Relaxed point defects in AgZnAlMgTe4 (I-4)

Each is one defect in a periodic cell, named by the atoms that it adds and removes. Nearby atoms may have rearranged, and its site needn't be the most stable one. Unless it was free, the lattice is the bulk crystal's, which may come from another functional.

Ag in place of one Te atom (Ag7Al6Mg6Te23Zn6, charge +3), relaxed in r2SCAN+rVV10:
48
Lattice="3.1519 -9.4558 -6.1307 3.1519 9.4558 -6.1307 9.4558 -3.1519 6.1307" pbc="T T T"
Al 6.182 -3.246 -9.284
Al 5.747 3.525 -8.704
Mg 9.93 -0.69 -8.492
Te 4.748 -4.78 -7.705
Te 7.512 -1.607 -7.727
Te 4.826 1.401 -7.735
Zn 6.674 -6.038 -6.605
Ag 9.46 -2.989 -6.416
Zn 6.277 -0.023 -6.031
Ag 9.468 3.108 -6.03
Zn 12.686 -0.128 -5.919
Zn 6.161 6.505 -5.878
Te 7.946 -4.809 -4.703
Te 14.127 -4.885 -4.635
Te 10.927 -1.492 -4.625
Te 4.623 -1.447 -4.634
Te 7.886 1.417 -4.627
Te 4.647 4.811 -4.644
Al 9.499 -6.387 -3.145
Mg 12.476 -3.249 -3.146
Mg 6.195 -3.077 -3.117
Al 3.083 0.048 -3.143
Al 9.411 -0.014 -3.058
Mg 6.308 3.142 -3.147
Mg 12.558 3.186 -3.069
Ag 6.563 -5.933 -2.631
Te 10.862 -11.002 -1.556
Te 10.845 -4.81 -1.563
Te 1.747 -1.569 -1.567
Te 7.988 -1.636 -1.587
Te 4.668 1.47 -1.607
Te 10.879 1.558 -1.576
Te 7.979 4.723 -1.584
Te 8.118 -7.923 -1.452
Te 4.477 -4.659 -1.374
Ag 12.29 5.956 -0.4
Ag 12.667 -0.022 -0.199
Ag 12.62 -6.268 -0.083
Ag 6.377 -0.044 -0.069
Zn 9.425 3.134 -0.053
Zn 9.464 -3.166 -0.047
Te 11.059 -1.669 1.401
Te 7.868 1.663 1.446
Te 11.068 -7.948 1.505
Te 7.887 -4.586 1.497
Te 4.815 -1.65 1.536
Al 6.321 -3.196 3.038
Mg 9.422 -0.072 2.952

Ag in place of one Te atom (Ag7Al6Mg6Te23Zn6, charge -3), relaxed in r2SCAN+rVV10:
48
Lattice="3.1519 -9.4558 -6.1307 3.1519 9.4558 -6.1307 9.4558 -3.1519 6.1307" pbc="T T T"
Al 6.253 -2.912 -9.184
Te 5.019 -4.61 -7.685
Te 4.903 1.688 -7.652
Te 7.84 -1.495 -7.614
Zn 12.531 0 -6.154
Zn 6.289 0.027 -6.14
Ag 3.206 3.215 -6.072
Ag 9.243 -3.287 -6.006
Ag 4.238 -9.298 -5.395
Te 14.369 -4.549 -4.757
Te 4.755 -1.581 -4.699
Te 7.673 -5.194 -4.645
Te 10.94 -1.497 -4.577
Te 7.917 1.48 -4.587
Ag 5.322 -6.935 -4.514
Te 4.698 5.022 -4.549
Mg 6.025 -9.272 -3.348
Al 9.395 -6.328 -3.052
Al 3.406 -6.239 -3.146
Mg 6.302 -3.329 -3.085
Al 3.263 -0.093 -3.139
Mg 6.267 3.204 -3.102
Mg 12.673 -3.098 -3.036
Al 9.43 -0.002 -3.026
Mg 12.602 3.167 -3.025
Al 9.468 6.374 -2.963
Te 7.903 -7.9 -1.562
Te 1.723 -1.52 -1.552
Te 4.706 1.471 -1.646
Te 10.907 -4.75 -1.549
Te 7.978 -1.615 -1.539
Te 10.868 1.584 -1.471
Te 7.965 4.761 -1.484
Te 10.94 -11.097 -1.376
Te 4.547 -4.582 -1.332
Zn 2.02 1.951 -0.889
Ag 12.544 -6.47 -0.055
Ag 6.333 -6.235 -0.007
Zn 9.489 -3.142 0.017
Zn 3.193 -2.945 0.142
Ag 6.383 0.03 0.056
Zn 9.496 3.27 0.108
Te 10.921 -8.013 1.577
Te 7.873 -4.554 1.598
Te 11.082 -1.702 1.551
Te 7.972 1.713 1.639
Te 4.806 -1.574 1.688
Mg 9.573 -0.03 3.305

Ag in place of one Te atom (Ag7Al6Mg6Te23Zn6, charge +2, atomic moments summing to 0.5 μB), relaxed in r2SCAN+rVV10:
48
Lattice="3.1519 -9.4558 -6.1307 3.1519 9.4558 -6.1307 9.4558 -3.1519 6.1307" pbc="T T T"
Al 6.189 -3.246 -9.274
Mg 9.869 -0.677 -8.52
Al 5.214 3.944 -8.234
Te 5.021 1.354 -7.951
Te 4.716 -4.755 -7.707
Te 7.513 -1.658 -7.66
Zn 6.662 -5.986 -6.615
Ag 9.537 -2.988 -6.427
Zn 6.211 0.03 -6.059
Ag 9.475 3.116 -6.033
Zn 12.738 -0.12 -5.89
Zn 6.255 6.411 -5.95
Te 7.956 -4.776 -4.719
Te 14.111 -4.894 -4.616
Te 10.952 -1.486 -4.609
Te 4.63 -1.437 -4.623
Te 7.871 1.423 -4.64
Te 4.64 4.803 -4.647
Al 9.464 -6.396 -3.144
Mg 12.488 -3.227 -3.078
Mg 6.159 -3.097 -3.078
Al 3.062 0.039 -3.148
Al 9.401 -0.007 -3.076
Mg 6.289 3.136 -3.14
Ag 6.64 -5.936 -2.623
Te 10.798 -4.797 -1.574
Te 1.753 -1.608 -1.585
Te 7.97 -1.613 -1.595
Te 4.63 1.483 -1.594
Te 10.879 1.557 -1.6
Te 8.006 4.691 -1.59
Te 10.881 -11.035 -1.548
Te 8.123 -7.967 -1.442
Te 4.503 -4.701 -1.417
Ag 12.787 -0.08 -0.353
Ag 12.295 5.896 -0.406
Ag 12.581 -6.223 -0.077
Ag 6.341 -0.039 -0.057
Zn 9.446 -3.128 -0.045
Zn 9.44 3.106 -0.034
Te 11.099 -1.638 1.355
Te 11.186 -8.028 1.488
Te 7.917 -4.589 1.506
Te 7.855 1.65 1.461
Te 4.802 -1.671 1.552
Mg 9.489 -6.357 2.958
Al 6.337 -3.205 3.037
Mg 9.431 -0.098 2.952

Ag in place of one Te atom (Ag7Al6Mg6Te23Zn6, charge -2, atomic moments summing to 0.4 μB), relaxed in r2SCAN+rVV10:
48
Lattice="3.1519 -9.4558 -6.1307 3.1519 9.4558 -6.1307 9.4558 -3.1519 6.1307" pbc="T T T"
Al 6.245 -2.997 -9.221
Te 4.933 -4.674 -7.726
Te 7.784 -1.537 -7.655
Te 4.832 1.618 -7.572
Zn 5.639 -7.241 -6.883
Zn 6.276 -0.028 -6.11
Zn 12.57 -0.015 -6.104
Ag 3.146 3.214 -6.053
Ag 9.226 -3.29 -6.018
Ag 4.039 -8.927 -5.767
Te 14.394 -4.554 -4.747
Te 4.74 -1.634 -4.681
Te 7.631 -5.174 -4.62
Te 10.946 -1.533 -4.577
Te 7.949 1.426 -4.617
Te 4.706 4.984 -4.574
Ag 5.276 -6.88 -4.423
Mg 5.911 -9.221 -3.339
Al 3.252 -0.123 -3.156
Mg 6.371 3.237 -3.179
Al 3.367 -6.374 -2.968
Al 9.361 -6.338 -3.034
Mg 6.299 -3.314 -3.025
Mg 12.65 -3.153 -3.034
Al 9.448 -0.027 -3.022
Mg 12.635 3.157 -3.012
Te 4.809 1.447 -1.766
Te 7.923 -7.952 -1.546
Te 10.899 -4.794 -1.526
Te 7.993 -1.62 -1.512
Te 1.727 -1.496 -1.51
Te 10.869 1.591 -1.481
Te 7.978 4.805 -1.497
Te 11.017 -11.065 -1.381
Te 4.551 -4.615 -1.303
Ag 12.515 -6.512 -0.005
Ag 6.367 -6.262 -0.005
Zn 9.481 -3.177 0.03
Zn 3.205 -2.955 0.142
Ag 6.369 0.015 0.066
Zn 9.522 3.314 0.062
Te 7.866 -4.563 1.619
Te 11.065 -1.722 1.571
Te 7.921 1.79 1.557
Te 10.992 -8.093 1.661
Te 4.758 -1.526 1.702
Mg 9.46 0.033 3.136
Al 6.333 -3.041 3.165

Ag in place of one Mg atom (Ag7Al6Mg5Te24Zn6, charge -1), relaxed in r2SCAN+rVV10:
48
Lattice="3.1519 -9.4558 -6.1307 3.1519 9.4558 -6.1307 9.4558 -3.1519 6.1307" pbc="T T T"
Al 6.326 -3.168 -9.229
Mg 9.457 -0.014 -9.197
Al 6.302 3.146 -9.183
Te 4.868 -4.712 -7.664
Te 7.747 -1.595 -7.666
Te 4.854 1.586 -7.647
Zn 6.322 -6.336 -6.155
Ag 3.167 -3.15 -6.132
Ag 9.469 -3.145 -6.135
Ag 15.756 -3.149 -6.128
Zn 6.337 0.007 -6.108
Ag 9.456 3.134 -6.135
Zn 6.26 6.282 -6.099
Te 4.713 -7.749 -4.593
Te 7.891 -4.856 -4.606
Te 14.196 -4.854 -4.596
Te 4.711 -1.436 -4.592
Te 11.031 -1.449 -4.594
Te 7.897 1.455 -4.609
Te 4.712 4.835 -4.594
Al 9.463 -6.307 -3.082
Mg 6.298 -3.152 -3.065
Mg 12.616 -3.154 -3.061
Al 9.435 0.014 -3.101
Ag 6.312 3.137 -3.054
Mg 12.592 3.147 -3.066
Al 3.154 0.011 -3.032
Al 9.44 6.28 -3.033
Te 10.915 -11.035 -1.542
Te 8.019 -7.869 -1.541
Te 4.594 -4.737 -1.522
Te 10.898 -4.741 -1.525
Te 1.688 -1.574 -1.531
Te 8.004 -1.554 -1.536
Te 4.604 1.551 -1.527
Te 10.883 1.564 -1.541
Te 7.99 4.747 -1.528
Zn 9.463 -9.462 0.001
Zn 9.445 -3.138 0.005
Ag 6.274 -0.008 0.009
Ag 12.6 0.03 -0.006
Zn 9.444 3.196 -0.029
Te 11.051 -8.006 1.531
Te 7.859 -4.598 1.526
Te 4.739 -1.725 1.54
Te 11.052 -1.703 1.528
Te 7.874 1.709 1.512
Mg 9.469 0.013 3.055

Ag in place of one Al atom (Ag7Al5Mg6Te24Zn6, charge -2), relaxed in r2SCAN+rVV10:
48
Lattice="3.1519 -9.4558 -6.1307 3.1519 9.4558 -6.1307 9.4558 -3.1519 6.1307" pbc="T T T"
Al 6.31 -3.154 -9.208
Ag 6.301 3.136 -9.187
Te 4.882 -4.712 -7.658
Te 7.737 -1.577 -7.671
Te 4.763 1.517 -7.569
Zn 6.319 -6.397 -6.148
Ag 9.45 -3.13 -6.137
Zn 6.202 -0.029 -6.128
Te 4.757 -7.819 -4.72
Te 7.876 -4.847 -4.638
Te 14.193 -4.847 -4.608
Te 4.714 -1.529 -4.563
Te 11.028 -1.437 -4.613
Te 7.914 1.399 -4.631
Te 4.725 4.888 -4.633
Mg 6.337 3.155 -3.16
Mg 6.235 -9.418 -3.137
Al 9.402 -6.292 -3.079
Al 3.169 -0.044 -3.064
Al 9.476 -0.002 -3.063
Mg 6.302 -3.198 -2.978
Mg 12.622 -3.127 -3.028
Te 7.929 -7.846 -1.579
Te 10.864 -4.725 -1.572
Te 4.665 1.558 -1.607
Te 10.864 -11.028 -1.481
Te 1.738 -1.612 -1.544
Te 8.034 -1.553 -1.515
Te 10.909 1.569 -1.515
Te 7.994 4.737 -1.543
Te 4.686 -4.71 -1.438
Zn 9.416 -9.336 -0.003
Ag 12.564 -6.293 -0.041
Zn 9.467 -3.154 0.024
Zn 3.266 -3.147 -0.011
Ag 6.306 0.004 0.001
Ag 12.582 -0.029 0.048
Zn 9.452 3.155 0.008
Ag 6.34 -6.267 0.068
Te 10.978 -7.941 1.449
Te 7.895 -4.572 1.596
Te 4.758 -1.667 1.579
Te 11.019 -1.712 1.599
Te 7.862 1.709 1.553
Mg 9.496 -6.341 3.025
Al 6.311 -3.125 3.087
Mg 9.435 0.001 3.133
Ag 9.48 -3.189 6.073

Ag in place of one Al atom (Ag7Al5Mg6Te24Zn6, charge -1, atomic moments summing to 0.7 μB), relaxed in r2SCAN+rVV10:
48
Lattice="3.1519 -9.4558 -6.1307 3.1519 9.4558 -6.1307 9.4558 -3.1519 6.1307" pbc="T T T"
Al 6.311 -3.147 -9.213
Ag 6.318 3.128 -9.169
Te 4.886 -4.711 -7.669
Te 7.729 -1.568 -7.669
Te 4.757 1.524 -7.585
Zn 6.33 -6.377 -6.161
Ag 9.439 -3.13 -6.146
Zn 6.208 -0.025 -6.121
Ag 9.472 3.18 -6.077
Te 4.743 -7.806 -4.746
Te 7.883 -4.851 -4.634
Te 14.195 -4.84 -4.608
Te 4.708 -1.526 -4.571
Te 11.017 -1.445 -4.612
Te 7.902 1.406 -4.629
Te 4.718 4.878 -4.627
Mg 6.227 -9.413 -3.119
Al 9.416 -6.304 -3.086
Al 3.175 -0.034 -3.062
Al 9.477 0.003 -3.064
Mg 6.332 3.158 -3.142
Mg 6.329 -3.181 -2.995
Mg 12.61 -3.141 -3.032
Al 9.452 6.326 -3.04
Te 7.938 -7.842 -1.565
Te 10.86 -4.739 -1.554
Te 4.665 1.555 -1.594
Te 10.869 -11.028 -1.495
Te 4.672 -4.68 -1.453
Te 1.748 -1.611 -1.532
Te 8.044 -1.552 -1.515
Te 10.91 1.566 -1.511
Te 7.991 4.739 -1.539
Ag 12.578 -6.297 -0.059
Zn 9.417 -9.369 0.011
Zn 9.465 -3.155 0.031
Zn 3.249 -3.141 0.035
Ag 6.315 0 -0.006
Ag 12.577 -0.033 0.049
Zn 9.452 3.164 0.009
Te 11.015 -7.956 1.446
Te 7.868 1.705 1.543
Te 7.878 -4.586 1.576
Te 4.761 -1.651 1.582
Te 11.023 -1.721 1.596
Mg 9.492 -6.345 3.053
Mg 9.441 0.004 3.117
Ag 9.469 -3.194 6.06

Mg in place of one Te atom (Ag6Al6Mg7Te23Zn6, charge +2), relaxed in r2SCAN+rVV10:
48
Lattice="3.1519 -9.4558 -6.1307 3.1519 9.4558 -6.1307 9.4558 -3.1519 6.1307" pbc="T T T"
Al 6.253 -3.182 -9.229
Mg 9.633 -0.424 -8.882
Te 4.772 -4.695 -7.651
Te 4.844 1.647 -7.68
Te 7.578 -1.611 -7.595
Zn 6.609 -6.045 -6.515
Ag 9.462 -3.06 -6.246
Zn 6.208 0.107 -6.09
Zn 12.66 -0.124 -5.975
Zn 6.228 6.358 -6.026
Te 7.934 1.482 -4.679
Te 14.137 -4.841 -4.552
Te 10.966 -1.49 -4.565
Te 4.663 -1.394 -4.606
Te 4.671 4.835 -4.599
Te 7.852 -4.841 -4.536
Mg 6.015 -6.561 -3.163
Al 3.306 -6.547 -3.223
Al 9.559 -6.324 -3.074
Al 3.087 0.033 -3.095
Al 9.439 0.05 -3.074
Mg 6.321 3.125 -3.128
Al 9.451 6.231 -3.074
Mg 12.589 -3.136 -2.986
Mg 6.217 -2.993 -2.991
Te 10.847 -11.018 -1.571
Te 4.472 -4.651 -1.565
Te 4.651 1.496 -1.551
Te 10.891 1.603 -1.552
Te 8.023 -7.879 -1.54
Te 10.88 -4.751 -1.49
Te 1.719 -1.569 -1.54
Te 8.029 -1.535 -1.529
Te 7.955 4.724 -1.532
Ag 12.304 6 -0.32
Ag 6.257 -6.203 -0.156
Zn 9.41 -3.162 0.021
Ag 6.351 -0.011 0.016
Ag 12.564 0.03 -0.048
Zn 9.455 3.181 -0.018
Ag 12.562 -6.282 0.062
Te 11.12 -8.099 1.53
Te 7.863 -4.655 1.521
Te 4.786 -1.721 1.504
Te 11.023 -1.686 1.485
Te 7.892 1.702 1.503
Mg 9.508 -6.363 3.033
Mg 9.451 -0.032 3.036

Mg in place of one Te atom (Ag6Al6Mg7Te23Zn6, charge +4), loosely relaxed in r2SCAN+rVV10:
48
Lattice="3.1519 -9.4558 -6.1307 3.1519 9.4558 -6.1307 9.4558 -3.1519 6.1307" pbc="T T T"
Al 6.195 -3.225 -9.301
Al 5.405 3.717 -8.433
Mg 10.247 -1.076 -8.021
Te 5.026 1.277 -7.932
Te 4.722 -4.734 -7.73
Te 7.592 -1.67 -7.713
Zn 6.64 -6.025 -6.695
Ag 3.471 3.119 -6.572
Ag 9.286 -3.297 -6.283
Zn 6.334 -0.078 -6.042
Zn 12.716 -0.171 -5.853
Zn 6.133 6.64 -5.823
Te 14.167 -4.852 -4.667
Te 10.85 -1.548 -4.695
Te 7.909 1.454 -4.677
Te 4.665 4.832 -4.693
Te 4.635 -1.425 -4.647
Te 7.688 -4.995 -4.501
Mg 12.461 -3.262 -3.181
Al 3.117 0.113 -3.189
Mg 6.337 3.172 -3.175
Al 9.547 -6.391 -3.097
Al 9.413 0.018 -3.099
Mg 6.174 -2.985 -3.047
Mg 6.077 -6.48 -2.724
Te 10.861 -10.953 -1.584
Te 7.997 -1.559 -1.575
Te 1.771 -1.525 -1.624
Te 4.711 1.502 -1.627
Te 10.931 1.547 -1.605
Te 8.018 4.725 -1.587
Te 8.059 -7.892 -1.46
Te 10.857 -4.783 -1.54
Te 4.476 -4.655 -1.404
Ag 12.301 5.987 -0.457
Zn 9.529 -3.049 -0.071
Zn 9.487 3.128 -0.052
Ag 12.607 -6.266 -0.041
Ag 6.346 -0.027 -0.02
Ag 6.348 -6.25 0.096
Te 11.191 -1.546 1.297
Te 7.876 1.698 1.436
Te 11.031 -7.927 1.545
Te 7.913 -4.471 1.453
Te 4.751 -1.539 1.64
Mg 9.462 -0.057 2.891
Mg 9.369 -6.192 3.014
Al 6.31 -3.153 2.997

Mg in place of one Te atom (Ag6Al6Mg7Te23Zn6, charge -2), loosely relaxed in r2SCAN+rVV10:
48
Lattice="3.1519 -9.4558 -6.1307 3.1519 9.4558 -6.1307 9.4558 -3.1519 6.1307" pbc="T T T"
Al 6.306 -3.044 -9.146
Te 5.077 1.724 -7.845
Te 4.917 -4.654 -7.621
Te 7.853 -1.64 -7.542
Zn 6.334 0.069 -6.23
Ag 3.314 3.108 -6.182
Zn 6.295 6.366 -6.056
Ag 9.408 -3.286 -5.965
Mg 5.612 -6.687 -5.601
Te 14.439 -4.63 -4.697
Te 4.789 -1.439 -4.657
Te 7.783 -5.053 -4.554
Te 11.013 -1.459 -4.562
Te 7.884 1.492 -4.562
Te 4.726 4.886 -4.533
Ag 4.11 -8.415 -4.222
Al 3.54 -6.038 -3.51
Mg 6.224 -9.452 -3.196
Mg 6.349 -3.168 -3.066
Mg 12.747 -3.093 -3.053
Al 3.239 -0.044 -3.069
Al 9.384 6.284 -3.059
Al 9.454 -6.319 -2.999
Al 9.469 0.033 -3.04
Mg 12.485 3.182 -3.047
Mg 6.225 3.104 -2.947
Te 10.944 -4.683 -1.56
Te 1.682 -1.579 -1.587
Te 10.848 -11.13 -1.502
Te 7.962 -7.908 -1.534
Te 4.585 -4.615 -1.491
Te 8.033 -1.547 -1.518
Te 7.999 4.698 -1.463
Te 4.497 1.545 -1.411
Te 10.909 1.554 -1.434
Zn 0.911 0.885 -0.624
Zn 9.442 -9.438 0.005
Ag 6.272 -6.278 -0.048
Ag 12.584 -6.306 0
Zn 9.509 -3.124 0.021
Ag 6.39 0.097 -0.001
Zn 9.55 3.247 0.161
Te 10.894 -7.877 1.527
Te 7.837 -4.562 1.51
Te 4.798 -1.665 1.527
Te 11.115 -1.69 1.546
Te 7.962 1.713 1.647
Mg 9.547 -0.052 3.253

Mg in place of one Te atom (Ag6Al6Mg7Te23Zn6, charge -4), loosely relaxed in r2SCAN+rVV10:
48
Lattice="3.1519 -9.4558 -6.1307 3.1519 9.4558 -6.1307 9.4558 -3.1519 6.1307" pbc="T T T"
Mg 9.013 -0.306 -9.735
Al 6.153 2.642 -9.671
Al 6.189 -3.042 -9.242
Te 4.949 -4.711 -7.68
Te 7.722 -1.646 -7.579
Te 4.707 1.592 -7.561
Zn 5.707 -7.078 -6.384
Ag 9.468 -3.189 -6.062
Zn 6.254 0.008 -6.145
Ag 3.114 3.284 -6.047
Ag 4.082 -8.46 -5.065
Te 14.293 -4.644 -4.761
Te 7.936 1.494 -4.673
Te 7.878 -4.979 -4.578
Te 4.724 -1.544 -4.62
Te 11.045 -1.428 -4.591
Te 4.728 5.034 -4.627
Mg 5.756 -6.827 -3.678
Mg 6.336 3.272 -3.171
Mg 12.627 -3.194 -3.066
Al 3.149 -0.071 -3.108
Al 9.476 0.045 -3.088
Al 9.418 -6.383 -2.998
Mg 6.299 -3.239 -3.013
Te 7.911 -8.068 -1.671
Te 4.404 -4.799 -1.713
Te 4.712 1.543 -1.743
Te 8.032 -1.556 -1.556
Te 10.917 -4.798 -1.511
Te 10.844 1.647 -1.501
Te 8.038 4.767 -1.522
Te 1.539 -1.271 -1.444
Te 11.237 -11.222 -1.15
Ag 6.298 -6.228 -0.255
Zn 3.19 -2.992 -0.216
Zn 9.575 -9.447 -0.074
Ag 12.589 -6.469 0.011
Zn 9.469 -3.171 0.018
Ag 6.26 0.02 -0.019
Zn 9.415 3.218 0.182
Te 7.821 -4.609 1.48
Te 4.839 -1.792 1.497
Te 11.021 -1.676 1.546
Te 10.89 -7.936 1.622
Te 7.866 1.606 1.633
Mg 9.454 -6.149 3.127
Al 6.455 -2.992 3.186
Mg 9.45 -0.056 3.277

Mg in place of one Te atom (Ag6Al6Mg7Te23Zn6, charge +3, atomic moments summing to 0.4 μB), relaxed in r2SCAN+rVV10:
48
Lattice="3.1519 -9.4558 -6.1307 3.1519 9.4558 -6.1307 9.4558 -3.1519 6.1307" pbc="T T T"
Al 6.257 -3.155 -9.268
Al 6.215 3.199 -9.098
Mg 10.278 -1.064 -8.099
Te 4.766 -4.678 -7.718
Te 7.595 -1.513 -7.733
Te 4.787 1.6 -7.667
Zn 6.657 -6.015 -6.686
Ag 9.276 -3.142 -6.264
Zn 6.238 0.057 -6.104
Zn 12.668 -0.113 -5.931
Zn 6.193 6.474 -5.891
Te 4.646 -1.412 -4.664
Te 7.908 1.477 -4.694
Te 14.157 -4.822 -4.617
Te 10.887 -1.503 -4.646
Te 4.657 4.833 -4.624
Te 7.737 -4.963 -4.533
Mg 6.334 3.158 -3.155
Al 9.559 -6.352 -3.104
Mg 12.569 -3.149 -3.095
Mg 6.216 -2.993 -3.076
Al 3.103 0.039 -3.143
Al 9.397 0.048 -3.088
Mg 5.954 -6.644 -2.954
Mg 12.653 3.129 -3.04
Te 10.829 -10.984 -1.594
Te 10.871 -4.728 -1.567
Te 7.997 -1.556 -1.562
Te 4.69 1.483 -1.616
Te 10.86 1.601 -1.58
Te 7.958 4.779 -1.555
Te 8.04 -7.864 -1.512
Te 4.522 -4.597 -1.47
Te 1.768 -1.551 -1.542
Ag 12.297 6.003 -0.413
Ag 6.28 -6.211 -0.057
Ag 12.528 0.044 -0.057
Ag 12.563 -6.254 -0.046
Zn 9.427 -3.146 -0.035
Ag 6.342 -0.025 0.001
Zn 9.448 3.202 -0.036
Te 7.882 1.709 1.448
Te 11.101 -8.007 1.495
Te 7.928 -4.65 1.505
Te 11.013 -1.688 1.461
Te 4.786 -1.641 1.593
Al 6.341 -3.228 2.983
Mg 9.439 -0.011 2.977

Mg in place of one Te atom (Ag6Al6Mg7Te23Zn6, charge +1, atomic moments summing to 0.4 μB), relaxed in r2SCAN+rVV10:
48
Lattice="3.1519 -9.4558 -6.1307 3.1519 9.4558 -6.1307 9.4558 -3.1519 6.1307" pbc="T T T"
Al 6.233 3.086 -9.233
Al 6.303 -3.25 -9.063
Te 7.771 -1.42 -7.861
Te 4.784 1.626 -7.617
Te 5.027 -4.938 -7.456
Ag 9.388 -2.986 -6.287
Ag 3.233 -3.279 -6.195
Zn 6.319 0.03 -6.182
Zn 12.547 -0.06 -6.074
Zn 6.236 6.396 -5.97
Zn 6.228 -6.997 -5.836
Te 4.724 -1.456 -4.692
Te 7.928 1.484 -4.664
Te 7.889 -4.86 -4.641
Te 10.965 -1.479 -4.582
Te 4.69 4.836 -4.573
Te 14.181 -4.916 -4.474
Mg 6.092 -9.318 -3.663
Mg 5.958 -6.386 -3.197
Al 9.5 -6.263 -3.065
Mg 6.352 -3.002 -3.081
Al 3.219 -0.002 -3.104
Al 9.466 0.06 -3.073
Mg 6.347 3.158 -3.085
Mg 12.573 -3.156 -3.01
Al 9.439 6.289 -3.028
Te 7.915 -7.933 -1.719
Te 4.496 -4.594 -1.571
Te 4.695 1.499 -1.564
Te 10.885 -10.995 -1.528
Te 10.928 -4.791 -1.452
Te 8.096 -1.553 -1.523
Te 1.75 -1.545 -1.528
Te 10.901 1.614 -1.522
Te 7.975 4.762 -1.479
Ag 6.277 -6.255 -0.192
Ag 12.327 6.006 -0.231
Zn 9.475 -3.177 0.047
Ag 6.396 -0.016 -0.016
Ag 12.522 0.025 0.041
Zn 9.447 3.171 0.04
Te 11.007 -8.012 1.48
Te 7.811 -4.615 1.508
Te 4.802 -1.679 1.516
Te 11.032 -1.715 1.578
Te 7.893 1.698 1.565
Mg 9.452 -6.284 3.057
Mg 9.535 0.063 3.138

Mg in place of one Te atom (Ag6Al6Mg7Te23Zn6, charge -1, atomic moments summing to 0.4 μB), relaxed in r2SCAN+rVV10:
48
Lattice="3.1519 -9.4558 -6.1307 3.1519 9.4558 -6.1307 9.4558 -3.1519 6.1307" pbc="T T T"
Al 6.295 -3.025 -9.172
Al 6.322 3.029 -9.044
Te 4.924 -4.688 -7.667
Te 7.81 -1.471 -7.684
Te 4.706 1.643 -7.439
Mg 6.078 -6.788 -6.077
Ag 9.317 -3.155 -6.062
Zn 6.297 0.019 -6.129
Zn 12.655 -0.002 -6.033
Te 14.435 -4.609 -4.707
Te 4.78 -1.572 -4.668
Te 7.797 -5.015 -4.608
Te 11.011 -1.486 -4.565
Te 7.937 1.442 -4.593
Ag 4.322 -7.901 -4.48
Te 4.719 4.931 -4.531
Mg 6.248 -9.174 -3.183
Al 3.262 -0.104 -3.146
Mg 12.514 3.136 -3.095
Mg 6.35 3.176 -3.085
Al 9.463 -6.293 -3.034
Mg 6.316 -3.25 -3.035
Mg 12.706 -3.144 -3.041
Al 9.471 -0.006 -3.027
Al 9.409 6.346 -3.048
Te 1.719 -1.61 -1.614
Te 4.738 1.437 -1.646
Te 10.921 -11.089 -1.484
Te 8.067 -7.875 -1.481
Te 10.951 -4.741 -1.521
Te 8.03 -1.611 -1.524
Te 10.865 1.601 -1.464
Te 7.974 4.792 -1.482
Te 4.551 -4.694 -1.434
Zn 0.923 0.783 -0.691
Ag 12.558 -6.417 0.007
Ag 6.31 -6.294 -0.026
Zn 9.486 -3.174 0.021
Zn 3.175 -3.073 0.095
Ag 6.421 -0.003 0.058
Zn 9.546 3.333 0.082
Ag 12.487 0.095 0.202
Te 7.821 -4.565 1.541
Te 7.941 1.787 1.546
Te 11.009 -1.75 1.641
Te 4.739 -1.592 1.591
Te 11.027 -8.018 1.653
Mg 9.453 0.056 3.147

Mg in place of one Te atom (Ag6Al6Mg7Te23Zn6, charge -3, atomic moments summing to 0.4 μB), loosely relaxed in r2SCAN+rVV10:
48
Lattice="3.1519 -9.4558 -6.1307 3.1519 9.4558 -6.1307 9.4558 -3.1519 6.1307" pbc="T T T"
Mg 9.103 -0.158 -9.667
Al 6.032 2.62 -9.616
Al 6.219 -3.042 -9.252
Te 4.954 -4.696 -7.705
Te 7.738 -1.602 -7.631
Te 4.661 1.568 -7.514
Zn 5.74 -7.071 -6.46
Ag 9.42 -3.168 -6.089
Zn 6.254 -0.008 -6.138
Ag 4.079 -8.312 -5.072
Te 14.335 -4.622 -4.749
Te 7.945 1.466 -4.676
Te 7.849 -4.997 -4.602
Te 4.722 -1.559 -4.618
Te 11.036 -1.458 -4.585
Te 4.727 4.975 -4.624
Mg 5.74 -6.751 -3.683
Mg 6.361 3.237 -3.177
Mg 12.616 -3.217 -3.054
Al 3.186 -0.071 -3.086
Al 9.476 0.024 -3.084
Al 9.421 -6.379 -3.018
Mg 6.31 -3.236 -3.016
Te 7.937 -8.071 -1.665
Te 4.428 -4.86 -1.728
Te 4.75 1.531 -1.723
Te 10.9 -4.812 -1.503
Te 8.038 -1.57 -1.545
Te 10.855 1.633 -1.508
Te 8.012 4.771 -1.519
Te 1.608 -1.309 -1.399
Te 11.125 -11.191 -1.27
Ag 6.314 -6.271 -0.242
Zn 3.172 -3.08 -0.173
Zn 9.548 -9.439 -0.028
Ag 12.593 -6.47 0.001
Zn 9.47 -3.178 0.026
Ag 6.316 0.021 0.009
Ag 12.512 0.111 0.117
Zn 9.471 3.25 0.129
Te 7.812 -4.617 1.491
Te 4.807 -1.774 1.477
Te 10.893 -7.918 1.636
Te 11.016 -1.711 1.583
Te 7.906 1.67 1.598
Al 6.391 -3.041 3.142
Mg 9.454 -6.14 3.162
Mg 9.452 -0.031 3.244
